Relaxed structures from a DFT study of Bi on Ge's site at the 30° Shockley partial in Ge (Fd-3m)

They can include metastable forms and reference structures, such as a clean host or a free molecule. Learned potentials proposed many of the starting structures, and made any amorphous part.

The defect in the dipole's cell (BiGe575, charge -1), relaxed in r2SCAN:
576
Lattice="21.4749 -19.7064 0.976 20.3655 19.7064 -0.8394 0 0 16.0607" pbc="T T T"
Ge 12.509 6.917 -0.269
Ge 12.529 9.394 -0.313
Ge 28.772 10.254 -0.281
Ge 17.226 6.141 -0.155
Ge 26.492 6.967 -0.196
Ge 26.472 9.415 -0.199
Ge 14.863 10.225 -0.195
Ge 14.894 12.695 -0.165
Ge 21.941 2.86 -0.057
Ge 17.279 3.683 -0.09
Ge 24.243 3.687 -0.089
Ge 24.188 6.141 -0.139
Ge 19.547 6.958 -0.129
Ge 19.53 9.416 -0.138
Ge 21.848 10.234 -0.138
Ge 21.859 12.692 -0.103
Ge 17.233 13.514 -0.103
Ge 24.172 13.516 -0.137
Ge 24.213 15.972 -0.064
Ge 17.333 15.974 0.006
Ge 19.658 16.81 0.011
Ge 15.199 0.401 0.075
Ge 22.041 0.405 0.053
Ge 26.874 -2.867 0.244
Ge 12.935 -0.433 0.16
Ge 12.969 -2.902 0.288
Ge 29.33 -6.957 0.424
Ge 10.748 -6.302 0.461
Ge 31.666 -6.1 0.544
Ge 10.742 -3.897 0.461
Ge 31.696 -3.602 0.468
Ge 8.412 -7.023 0.586
Ge 6.148 -2.897 0.71
Ge 34.066 -2.831 0.921
Ge 6.205 -0.413 0.883
Ge 3.95 0.426 0.982
Ge 41.307 -0.423 1.123
Ge 39.024 0.421 1.187
Ge 4.233 2.884 1.2
Ge 6.601 3.683 1.278
Ge 34.28 -0.377 1.357
Ge 6.648 6.15 1.368
Ge 34.562 3.779 1.502
Ge 34.583 6.216 1.543
Ge 8.997 6.934 1.584
Ge 32.259 3.002 1.711
Ge 29.957 7.011 1.667
Ge 29.944 9.45 1.694
Ge 11.351 10.261 1.653
Ge 9.602 -0.655 1.798
Ge 11.439 2.803 1.758
Ge 13.758 3.66 1.845
Ge 27.706 3.711 1.847
Ge 13.718 6.122 1.761
Ge 27.663 6.163 1.798
Ge 16.044 6.953 1.84
Ge 16.038 9.417 1.825
Ge 25.314 10.233 1.818
Ge 25.317 12.68 1.848
Ge 18.458 2.861 1.939
Ge 25.416 2.868 1.916
Ge 20.768 3.681 1.939
Ge 20.713 6.136 1.885
Ge 23.025 6.956 1.871
Ge 23.005 9.41 1.864
Ge 18.365 10.234 1.871
Ge 18.384 12.694 1.906
Ge 20.709 13.517 1.917
Ge 23.248 -0.417 2.048
Ge 30.095 -0.39 1.988
Ge 25.548 0.411 1.999
Ge 20.777 15.975 2.006
Ge 23.093 16.808 1.975
Ge 16.285 -0.424 2.134
Ge 11.751 0.379 2.142
Ge 18.583 0.407 2.087
Ge 18.77 -16.813 2.197
Ge 21.091 -15.985 2.173
Ge 21.139 -13.527 2.247
Ge 21.059 -3.691 2.199
Ge 16.415 -2.879 2.22
Ge 23.368 -2.872 2.198
Ge 16.525 -12.684 2.308
Ge 23.465 -12.709 2.262
Ge 16.524 -10.236 2.332
Ge 23.48 -10.248 2.29
Ge 18.835 -9.42 2.29
Ge 25.809 -9.435 2.339
Ge 18.811 -6.966 2.276
Ge 25.798 -6.97 2.315
Ge 14.172 -6.166 2.347
Ge 21.123 -6.147 2.262
Ge 14.125 -3.713 2.292
Ge 28.085 -3.679 2.291
Ge 32.245 0.645 2.349
Ge 28.127 -6.145 2.398
Ge 9.586 -3.011 2.437
Ge 30.407 -2.818 2.382
Ge 30.496 -10.286 2.513
Ge 11.895 -9.459 2.456
Ge 11.882 -7.021 2.481
Ge 32.85 -6.958 2.588
Ge 7.258 -6.218 2.615
Ge 7.284 -3.78 2.661
Ge 35.198 -6.165 2.802
Ge 7.579 0.373 2.805
Ge 35.257 -3.698 2.91
Ge 37.626 -2.895 2.978
Ge 2.838 -0.426 2.986
Ge 0.555 0.418 3.049
Ge 37.902 -0.435 3.184
Ge 35.645 0.405 3.283
Ge 7.802 2.822 3.266
Ge 35.699 2.89 3.452
Ge 10.178 6.074 3.627
Ge 33.427 7.017 3.569
Ge 10.173 3.578 3.691
Ge 31.097 3.888 3.684
Ge 31.091 6.294 3.687
Ge 12.513 6.932 3.736
Ge 12.519 9.417 3.69
Ge 28.789 10.237 3.734
Ge 28.865 2.897 3.847
Ge 26.5 6.981 3.811
Ge 26.477 9.428 3.813
Ge 14.856 10.238 3.818
Ge 14.879 12.712 3.85
Ge 14.955 2.844 3.891
Ge 17.274 3.675 3.929
Ge 24.248 3.687 3.921
Ge 17.221 6.135 3.863
Ge 24.198 6.142 3.873
Ge 19.543 6.953 3.887
Ge 19.531 9.412 3.877
Ge 21.85 10.234 3.877
Ge 21.866 12.692 3.909
Ge 17.219 13.519 3.916
Ge 24.184 13.515 3.876
Ge 24.243 15.973 3.946
Ge 28.9 0.425 3.965
Ge 21.946 2.864 3.954
Ge 17.278 15.98 4.011
Ge 19.616 16.808 4.022
Ge 19.79 -0.415 4.081
Ge 26.636 -0.413 4.058
Ge 15.075 0.394 4.125
Ge 22.086 0.41 4.052
Ge 22.222 -16.817 4.173
Ge 17.636 -15.978 4.228
Ge 24.561 -15.99 4.193
Ge 17.584 -3.698 4.226
Ge 24.55 -3.696 4.225
Ge 19.88 -2.87 4.191
Ge 12.768 -0.461 4.239
Ge 17.671 -13.522 4.295
Ge 24.619 -13.529 4.273
Ge 19.986 -12.702 4.264
Ge 26.959 -12.718 4.34
Ge 19.992 -10.245 4.293
Ge 15.365 -9.421 4.349
Ge 22.311 -9.428 4.294
Ge 15.344 -6.973 4.342
Ge 22.29 -6.97 4.278
Ge 17.648 -6.151 4.285
Ge 24.61 -6.154 4.304
Ge 12.972 -2.906 4.312
Ge 26.865 -2.863 4.256
Ge 13.066 -10.26 4.432
Ge 26.985 -10.248 4.361
Ge 29.336 -6.951 4.433
Ge 29.325 -9.435 4.489
Ge 10.701 -6.172 4.486
Ge 31.674 -6.093 4.55
Ge 10.685 -3.711 4.495
Ge 31.69 -3.597 4.455
Ge 8.409 -7.023 4.603
Ge 6.197 -2.926 4.715
Ge 6.405 -0.461 4.827
Ge 34.079 -2.859 4.914
Ge 4.105 0.407 4.946
Ge 32.312 0.639 4.916
Ge 41.233 -0.426 5.181
Ge 4.257 2.876 5.204
Ge 34.45 -0.422 5.261
Ge 38.947 0.415 5.256
Ge 6.617 3.675 5.273
Ge 6.658 6.146 5.372
Ge 34.584 3.78 5.479
Ge 34.59 6.216 5.549
Ge 32.29 2.991 5.591
Ge 9.004 6.934 5.592
Ge 29.952 7.019 5.735
Ge 29.944 9.455 5.738
Ge 11.347 10.267 5.668
Ge 11.406 2.787 5.787
Ge 27.69 3.73 5.839
Ge 13.706 6.112 5.772
Ge 27.654 6.176 5.812
Ge 16.032 9.414 5.834
Ge 25.314 10.227 5.837
Ge 30.252 -0.357 5.893
Ge 25.407 2.874 5.936
Ge 13.74 3.643 5.859
Ge 20.717 6.136 5.898
Ge 16.035 6.947 5.853
Ge 23.028 6.955 5.882
Ge 23.005 9.408 5.878
Ge 18.362 10.23 5.881
Ge 18.385 12.691 5.913
Ge 25.312 12.674 5.871
Ge 20.712 13.515 5.925
Ge 18.465 2.861 5.952
Ge 20.773 3.681 5.953
Ge 20.78 15.974 5.998
Ge 23.101 16.808 5.971
Ge 16.325 -0.426 6.101
Ge 23.214 -0.416 6.092
Ge 18.613 0.407 6.07
Ge 25.502 0.418 6.059
Ge 18.753 -16.817 6.22
Ge 21.078 -15.985 6.195
Ge 21.044 -3.694 6.207
Ge 16.424 -2.88 6.23
Ge 23.344 -2.871 6.2
Ge 21.132 -13.527 6.266
Ge 16.53 -12.682 6.316
Ge 23.458 -12.705 6.28
Ge 16.524 -10.234 6.346
Ge 23.478 -10.244 6.305
Ge 18.834 -9.42 6.306
Ge 18.808 -6.967 6.295
Ge 25.801 -6.963 6.327
Ge 21.119 -6.149 6.279
Ge 14.134 -3.716 6.315
Ge 28.089 -3.661 6.298
Ge 11.577 0.354 6.264
Ge 11.896 -9.459 6.443
Ge 25.808 -9.429 6.355
Ge 11.887 -7.025 6.444
Ge 14.179 -6.168 6.356
Ge 28.133 -6.133 6.404
Ge 30.419 -2.792 6.362
Ge 30.495 -10.286 6.525
Ge 32.838 -6.95 6.607
Ge 7.252 -6.225 6.636
Ge 9.554 -3 6.588
Ge 7.262 -3.789 6.711
Ge 35.183 -6.158 6.828
Ge 35.225 -3.688 6.947
Ge 2.905 -0.424 6.938
Ge 7.392 0.41 6.93
Ge 37.59 -2.887 7.005
Ge 0.62 0.417 7.013
Ge 37.746 -0.416 7.249
Ge 9.531 -0.648 7.263
Ge 7.765 2.842 7.301
Ge 35.443 0.452 7.36
Ge 35.654 2.918 7.475
Ge 10.167 6.076 7.646
Ge 33.431 7.019 7.578
Ge 10.154 3.583 7.713
Ge 31.154 3.703 7.682
Ge 31.141 6.166 7.693
Ge 12.509 6.921 7.748
Ge 12.522 9.401 7.694
Ge 28.851 2.935 7.836
Ge 26.492 6.968 7.833
Ge 26.473 9.415 7.832
Ge 14.856 10.233 7.83
Ge 28.773 10.253 7.751
Ge 29.038 0.503 7.886
Ge 14.967 2.848 7.902
Ge 17.281 3.683 7.94
Ge 24.242 3.689 7.94
Ge 17.227 6.141 7.875
Ge 24.188 6.142 7.891
Ge 19.548 6.958 7.901
Ge 19.529 9.416 7.892
Ge 21.849 10.234 7.892
Ge 14.883 12.706 7.858
Ge 21.858 12.692 7.925
Ge 17.226 13.517 7.922
Ge 24.172 13.515 7.893
Ge 26.748 -0.401 8.033
Ge 21.941 2.86 7.973
Ge 17.31 15.979 8.001
Ge 24.213 15.971 7.965
Ge 19.644 16.808 8.02
Ge 19.743 -0.418 8.111
Ge 15.201 0.401 8.106
Ge 22.039 0.406 8.083
Ge 22.236 -16.818 8.178
Ge 17.612 -15.982 8.247
Ge 24.572 -15.993 8.196
Ge 17.582 -3.695 8.246
Ge 24.519 -3.691 8.218
Ge 19.882 -2.873 8.212
Ge 26.824 -2.859 8.235
Ge 12.936 -0.433 8.191
Ge 17.658 -13.524 8.311
Ge 24.624 -13.532 8.28
Ge 19.977 -12.706 8.282
Ge 26.964 -12.728 8.349
Ge 19.989 -10.248 8.308
Ge 22.308 -9.43 8.309
Ge 22.292 -6.971 8.292
Ge 17.639 -6.15 8.303
Ge 24.613 -6.151 8.315
Ge 12.972 -2.902 8.321
Ge 26.983 -10.256 8.373
Ge 13.05 -10.242 8.446
Ge 15.361 -9.428 8.366
Ge 15.334 -6.978 8.361
Ge 29.326 -6.956 8.441
Ge 31.661 -3.585 8.434
Ge 29.321 -9.441 8.502
Ge 10.749 -6.302 8.493
Ge 10.744 -3.896 8.494
Ge 8.413 -7.023 8.617
Ge 31.655 -6.086 8.57
Ge 6.148 -2.897 8.739
Ge 6.205 -0.413 8.912
Ge 34.036 -2.833 8.962
Ge 3.949 0.425 9.011
Ge 41.302 -0.426 9.146
Ge 39.019 0.419 9.206
Ge 4.231 2.882 9.23
Ge 6.599 3.681 9.308
Ge 34.275 -0.381 9.387
Ge 6.644 6.147 9.397
Ge 34.558 3.779 9.521
Ge 34.581 6.215 9.567
Ge 8.995 6.931 9.612
Ge 32.256 2.998 9.742
Ge 29.959 7.011 9.7
Ge 29.945 9.449 9.726
Ge 11.355 10.238 9.672
Ge 9.601 -0.654 9.829
Ge 11.436 2.806 9.789
Ge 13.714 6.127 9.785
Ge 27.664 6.163 9.828
Ge 16.034 9.418 9.849
Ge 25.415 2.871 9.946
Ge 13.757 3.663 9.871
Ge 27.706 3.712 9.874
Ge 20.714 6.136 9.917
Ge 16.042 6.954 9.867
Ge 23.026 6.956 9.902
Ge 23.004 9.41 9.895
Ge 18.362 10.236 9.897
Ge 25.315 10.23 9.851
Ge 18.382 12.698 9.93
Ge 25.316 12.678 9.879
Ge 20.708 13.518 9.944
Ge 30.05 -0.304 9.97
Ge 25.544 0.416 10.028
Ge 18.459 2.86 9.97
Ge 20.77 3.68 9.971
Ge 20.765 15.977 10.024
Ge 23.085 16.807 9.998
Ge 23.246 -0.417 10.077
Ge 18.586 0.406 10.119
Ge 18.767 -16.815 10.221
Ge 21.088 -15.987 10.201
Ge 21.059 -3.692 10.228
Ge 23.366 -2.872 10.224
Ge 30.21 -2.722 10.187
Ge 16.287 -0.423 10.166
Ge 11.751 0.38 10.172
Ge 21.136 -13.529 10.276
Ge 16.524 -12.686 10.337
Ge 23.461 -12.713 10.291
Ge 23.474 -10.252 10.318
Ge 18.835 -9.421 10.32
Ge 18.811 -6.967 10.307
Ge 25.79 -6.976 10.343
Ge 21.123 -6.148 10.292
Ge 14.129 -3.713 10.325
Ge 27.98 -3.692 10.277
Ge 16.42 -2.878 10.254
Ge 16.524 -10.237 10.362
Ge 25.802 -9.441 10.367
Ge 14.173 -6.166 10.379
Ge 28.12 -6.157 10.416
Ge 32.241 0.635 10.374
Ge 30.491 -10.291 10.54
Ge 11.897 -9.459 10.487
Ge 11.883 -7.021 10.512
Ge 9.585 -3.011 10.468
Ge 32.859 -6.991 10.593
Ge 7.258 -6.218 10.645
Ge 7.282 -3.78 10.691
Ge 35.2 -6.163 10.84
Ge 7.578 0.372 10.835
Ge 35.302 -3.692 10.923
Ge 37.654 -2.889 10.996
Ge 2.834 -0.428 11.013
Ge 0.549 0.413 11.075
Ge 37.907 -0.428 11.21
Ge 35.659 0.435 11.292
Ge 7.799 2.821 11.297
Ge 35.705 2.91 11.472
Ge 33.43 7.015 11.598
Ge 10.17 3.578 11.723
Ge 31.101 3.883 11.718
Ge 10.176 6.073 11.657
Ge 31.094 6.291 11.72
Ge 12.521 9.409 11.72
Ge 12.513 6.927 11.767
Ge 26.503 6.973 11.846
Ge 26.478 9.422 11.846
Ge 14.857 10.232 11.848
Ge 28.789 10.236 11.765
Ge 14.951 2.849 11.922
Ge 28.865 2.905 11.88
Ge 17.219 6.136 11.892
Ge 24.199 6.141 11.905
Ge 19.541 6.955 11.917
Ge 19.528 9.414 11.906
Ge 21.847 10.235 11.906
Ge 14.889 12.704 11.877
Ge 21.864 12.694 11.938
Ge 17.226 13.52 11.946
Ge 24.182 13.515 11.906
Ge 28.896 0.437 11.999
Ge 21.95 2.862 11.986
Ge 17.273 3.676 11.958
Ge 24.251 3.685 11.955
Ge 17.29 15.982 12.041
Ge 24.233 15.973 11.974
Ge 19.793 -0.415 12.114
Ge 26.633 -0.408 12.087
Ge 22.091 0.408 12.086
Ge 19.624 16.808 12.052
Ge 22.216 -16.823 12.2
Ge 24.553 -15.998 12.223
Ge 19.891 -2.871 12.226
Ge 15.074 0.398 12.155
Ge 17.643 -15.972 12.255
Ge 17.674 -13.517 12.324
Ge 24.61 -13.54 12.302
Ge 19.988 -12.7 12.294
Ge 19.993 -10.243 12.323
Ge 22.312 -9.429 12.325
Ge 22.29 -6.97 12.308
Ge 17.65 -6.151 12.316
Ge 24.611 -6.155 12.335
Ge 17.591 -3.697 12.26
Ge 24.544 -3.696 12.257
Ge 12.972 -2.905 12.343
Ge 26.854 -2.858 12.286
Ge 12.767 -0.459 12.269
Ge 26.947 -12.736 12.371
Ge 26.966 -10.273 12.389
Ge 15.367 -9.422 12.38
Ge 15.346 -6.973 12.373
Bi 31.758 -3.585 12.371
Ge 13.068 -10.262 12.463
Ge 29.303 -9.475 12.522
Ge 29.294 -7.001 12.465
Ge 10.701 -6.173 12.517
Ge 10.685 -3.711 12.526
Ge 8.409 -7.023 12.634
Ge 31.665 -6.313 12.607
Ge 6.19 -2.927 12.743
Ge 6.402 -0.461 12.857
Ge 32.325 0.616 12.941
Ge 34.35 -2.784 13.014
Ge 4.1 0.405 12.976
Ge 41.234 -0.426 13.211
Ge 4.253 2.873 13.233
Ge 34.515 -0.354 13.304
Ge 38.95 0.418 13.285
Ge 6.613 3.672 13.304
Ge 6.654 6.14 13.403
Ge 34.588 3.776 13.51
Ge 32.295 2.976 13.621
Ge 34.591 6.214 13.58
Ge 9.001 6.926 13.626
Ge 11.357 10.227 13.717
Ge 11.404 2.788 13.819
Ge 13.703 6.115 13.808
Ge 29.953 7.017 13.766
Ge 29.944 9.453 13.768
Ge 30.252 -0.35 13.932
Ge 13.737 3.645 13.892
Ge 27.7 3.714 13.886
Ge 20.716 6.137 13.929
Ge 27.658 6.165 13.85
Ge 16.034 6.946 13.885
Ge 23.028 6.955 13.913
Ge 16.033 9.411 13.866
Ge 23.003 9.409 13.908
Ge 18.362 10.23 13.913
Ge 25.313 10.227 13.867
Ge 18.389 12.691 13.945
Ge 25.31 12.674 13.901
Ge 18.464 2.862 13.983
Ge 25.411 2.87 13.971
Ge 20.774 3.681 13.984
Ge 20.714 13.517 13.957
Ge 20.777 15.975 14.036
Ge 23.098 16.809 14.005
Ge 16.324 -0.424 14.131
Ge 23.222 -0.418 14.128
Ge 18.613 0.408 14.1
Ge 25.513 0.413 14.099
Ge 18.754 -16.814 14.25
Ge 21.079 -15.986 14.225
Ge 21.058 -3.692 14.247
Ge 23.365 -2.873 14.247
Ge 21.132 -13.527 14.296
Ge 16.532 -12.683 14.347
Ge 23.457 -12.708 14.311
Ge 23.477 -10.246 14.336
Ge 18.837 -9.419 14.337
Ge 18.81 -6.966 14.327
Ge 21.122 -6.148 14.311
Ge 14.134 -3.716 14.345
Ge 28.076 -3.675 14.331
Ge 16.424 -2.879 14.26
Ge 11.576 0.355 14.295
Ge 16.526 -10.234 14.377
Ge 25.807 -9.435 14.386
Ge 25.799 -6.968 14.359
Ge 14.179 -6.169 14.386
Ge 28.133 -6.146 14.444
Ge 11.897 -9.463 14.474
Ge 11.887 -7.027 14.475
Ge 30.372 -2.758 14.521
Ge 30.494 -10.296 14.56
Ge 9.55 -3 14.617
Ge 32.863 -7.005 14.675
Ge 7.249 -6.224 14.666
Ge 7.257 -3.788 14.74
Ge 35.205 -6.174 14.86
Ge 35.328 -3.708 15.037
Ge 2.904 -0.424 14.971
Ge 0.619 0.417 15.046
Ge 7.389 0.409 14.961
Ge 37.657 -2.886 15.065
Ge 9.529 -0.648 15.292
Ge 37.762 -0.411 15.286
Ge 7.763 2.841 15.33
Ge 35.472 0.484 15.417
Ge 35.667 2.94 15.516
Ge 33.432 7.015 15.611
Ge 10.152 3.582 15.747
Ge 31.158 3.698 15.711
Ge 10.168 6.073 15.68
Ge 31.141 6.162 15.722
Ge 14.966 2.849 15.933
Ge 28.863 2.909 15.89
Ge 29.068 0.466 15.961
Ge 19.743 -0.418 16.142
Ge 26.765 -0.411 16.072
Ge 22.235 -16.818 16.209
Ge 24.572 -15.993 16.227
Ge 19.883 -2.872 16.244
Ge 17.625 -15.973 16.281
Ge 17.665 -13.517 16.344
Ge 24.625 -13.532 16.311
Ge 19.982 -12.701 16.313
Ge 19.994 -10.243 16.34
Ge 22.313 -9.427 16.342
Ge 22.297 -6.967 16.324
Ge 17.639 -6.15 16.333
Ge 17.582 -3.695 16.277
Ge 24.553 -3.689 16.273
Ge 26.965 -12.728 16.38
Ge 26.986 -10.256 16.404
Ge 15.361 -9.429 16.396
Ge 15.333 -6.979 16.391
Ge 24.618 -6.15 16.35
Ge 13.05 -10.245 16.478
Ge 29.324 -9.442 16.535
